Relaxed structures from a DFT study of the aqueous equilibrium [MnF4(H2O)2]⁻ + F⁻ ⇌ [MnF5(H2O)]²⁻ + H2O

They can include metastable forms and fragments. Learned potentials proposed many of the starting structures.

A dissolved species (5 F and 1 Mn atoms, charge -2, quintet), relaxed in B3LYP-D4 in a continuum of water:
6
pbc="F F F"
Mn 0.106 -0.02 -0.136
F 0.379 1.791 -0.492
F 0.135 -1.884 -0.16
F 1.713 -0.039 0.808
F -1.129 0.203 1.44
F -1.204 -0.051 -1.46

A dissolved species (5 F, 2 H, 1 Mn and 1 O atoms, charge -2, quintet), relaxed in B3LYP-D4 in a continuum of water:
9
pbc="F F F"
Mn -0.474 0.408 -0.423
F -1.468 0.952 1.07
F 0.625 1.912 -0.228
F -1.388 -1.228 -0.418
F -1.73 1.304 -1.784
F 0.698 -0.268 -1.722
O 1.091 -0.669 1.246
H 1.913 -0.874 0.772
H 0.733 -1.538 1.486

A dissolved species (5 F, 2 H, 1 Mn and 1 O atoms, charge -2, quintet), relaxed in B3LYP-D4 in a continuum of water:
9
pbc="F F F"
Mn -0.726 0.15 0.123
F -2.764 0.235 0.408
F -0.654 1.771 -0.814
F -0.522 -1.483 1.021
F -0.828 -0.771 -1.507
F -0.308 1.057 1.709
O 1.769 0.037 -0.251
H 2.152 -0.565 0.406
H 1.882 -0.431 -1.094

A dissolved species with 12 outer waters (5 F, 26 H, 1 Mn and 13 O atoms, charge -2, quintet), relaxed in B3LYP-D4 in a continuum of water:
45
pbc="F F F"
Mn 0.154 -0.056 -0.151
F -1.912 -0.027 -0.539
F 0.38 1.594 -0.977
F 0.048 -1.747 0.689
F 0.495 -0.913 -1.795
F -0.035 0.773 1.502
O 2.497 -0.11 0.248
H 2.674 -0.922 0.778
H 2.895 -0.28 -0.645
O -3.697 -0.675 1.227
H -3.045 -0.431 0.512
H -4.507 -0.938 0.764
O 3.666 2.186 1.174
H 3.294 1.31 0.904
H 4.627 2.076 1.125
O -1.66 2.954 1.569
H -2.077 2.889 0.679
H -1.02 2.209 1.575
O -3.763 1.606 2.876
H -3.032 2.13 2.477
H -3.798 0.797 2.32
O -1.998 -2.615 2.24
H -2.703 -1.99 1.954
H -1.219 -2.322 1.719
O 3.597 2.039 -3.215
H 4.542 2.251 -3.244
H 3.239 2.551 -2.443
O 2.452 3.293 -1.083
H 2.963 3.021 -0.286
H 1.653 2.721 -1.043
O 3.156 -0.548 -2.356
H 3.312 0.36 -2.714
H 2.19 -0.691 -2.419
O -2.813 2.413 -0.927
H -3.777 2.364 -0.837
H -2.501 1.475 -0.841
O -1.432 -1.857 -3.442
H -0.95 -2.32 -4.143
H -0.731 -1.514 -2.845
O 2.426 -2.438 1.739
H 2.794 -3.226 1.31
H 1.502 -2.378 1.412
O -2.622 -5.134 1.339
H -2.411 -4.23 1.684
H -2.855 -5.648 2.126

A dissolved species with 12 outer waters (5 F, 26 H, 1 Mn and 13 O atoms, charge -2, quintet), relaxed in B3LYP-D4 in a continuum of water:
45
pbc="F F F"
Mn -1.06 -0.348 0.474
F -3.128 -0.474 0.726
F -1.138 1.518 0.203
F -0.841 -2.197 0.768
F -1.237 -0.657 -1.372
F -0.779 -0.053 2.282
O 1.262 -0.256 0.042
H 1.83 -0.536 0.801
H 1.425 -0.89 -0.692
O 0.885 -3.878 -0.571
H 0.252 -3.327 -0.066
H 1.18 -3.271 -1.276
O 1.308 1.296 3.328
H 0.497 0.797 3.083
H 1.319 2.011 2.65
O -1.02 1.034 -3.554
H -0.863 1.873 -3.061
H -1.182 0.389 -2.835
O -4.139 0.399 2.988
H -5.098 0.422 2.859
H -3.775 0.067 2.127
O 1.136 -1.68 -2.35
H 1.48 -0.924 -2.884
H 0.204 -1.436 -2.173
O 2.67 -0.8 2.309
H 3.637 -0.75 2.341
H 2.327 0.018 2.758
O 1.759 0.685 -3.659
H 1.985 1.211 -2.863
H 0.788 0.821 -3.757
O 0.9 3.095 1.248
H 0.097 2.595 0.991
H 1.501 2.923 0.497
O 0.842 -2.88 2.878
H 1.551 -2.215 2.759
H 0.194 -2.645 2.185
O -0.367 3.123 -1.856
H 0.59 2.953 -1.761
H -0.747 2.605 -1.114
O -4.422 -2.066 -0.917
H -3.948 -1.47 -0.281
H -5.201 -2.374 -0.432
O 2.213 2.022 -1.13
H 1.939 1.188 -0.669
H 3.175 2.08 -1.027

A dissolved species with 12 outer waters (5 F, 24 H, 1 Mn and 12 O atoms, charge -2, quintet), relaxed in B3LYP-D4 in a continuum of water:
42
pbc="F F F"
Mn 1.123 1.139 -0.082
F -0.112 2.468 -0.497
F 2.484 2.126 -0.894
F 2.359 -0.173 0.392
F -0.2 0.211 0.902
F 0.632 0.101 -1.889
O 1.046 -2.56 -1.688
H 0.992 -1.59 -1.84
H 0.49 -2.673 -0.888
O -2.532 1.971 -1.606
H -1.644 2.21 -1.261
H -2.396 1.077 -1.998
O -2.885 0.649 0.874
H -2.947 1.187 0.054
H -1.915 0.542 0.986
O 1.218 0.671 4.013
H 1.727 0.916 4.8
H 1.665 -0.142 3.652
O -1.921 -0.619 -2.449
H -2.323 -1.143 -1.725
H -0.988 -0.462 -2.181
O 1.581 2.297 1.88
H 2.501 2.6 1.905
H 1.468 1.738 2.695
O 2.417 -1.416 2.791
H 2.381 -1.035 1.885
H 1.824 -2.203 2.775
O 0.022 1.747 -3.889
H 0.261 1.121 -3.16
H -0.848 2.088 -3.629
O 0.648 -3.562 2.774
H 1.061 -4.39 2.485
H 0.128 -3.247 1.991
O -0.564 -2.44 0.628
H -0.362 -1.485 0.755
H -1.516 -2.439 0.384
O 1.981 3.605 -3.116
H 2.212 3.139 -2.284
H 1.269 3.037 -3.486
O -3.133 -1.845 -0.193
H -4.009 -2.253 -0.123
H -3.195 -0.962 0.258

A dissolved species with 12 outer waters (5 F, 24 H, 1 Mn and 12 O atoms, charge -2, quintet), relaxed in B3LYP-D4 in a continuum of water:
42
pbc="F F F"
Mn -0.15 -1.251 -0.706
F -1.89 -0.679 -1.019
F 0.493 0.527 -0.852
F 1.561 -1.824 -0.265
F -0.781 -3.029 -0.49
F 0.191 -1.557 -2.753
O -1.021 0.178 -4.318
H -0.871 -0.141 -5.219
H -0.575 -0.49 -3.737
O -2.742 1.779 -0.318
H -2.533 0.851 -0.571
H -2.103 2.296 -0.863
O -1.484 1.604 2.063
H -2.026 1.751 1.241
H -2.042 1.851 2.815
O -3.051 -3.381 0.953
H -2.971 -2.747 1.681
H -2.242 -3.229 0.416
O 0.563 -4.708 1.169
H -0.146 -5.242 1.556
H 0.099 -4.086 0.568
O -0.585 -0.966 1.549
H 0.257 -1.113 2.04
H -0.9 -0.068 1.802
O -0.654 2.81 -1.853
H -0.21 1.97 -1.61
H -0.186 3.488 -1.316
O 2.681 -1.197 -3.531
H 1.743 -1.33 -3.24
H 2.611 -0.738 -4.38
O 1.086 2.127 1.236
H 0.983 1.516 0.471
H 0.214 2.047 1.687
O 1.972 -1.575 2.417
H 2.025 -1.722 1.449
H 2.405 -0.702 2.566
O 0.79 4.501 -0.132
H 0.216 5.082 0.39
H 0.943 3.71 0.443
O 3.042 0.966 2.753
H 2.951 1.28 3.665
H 2.336 1.442 2.245
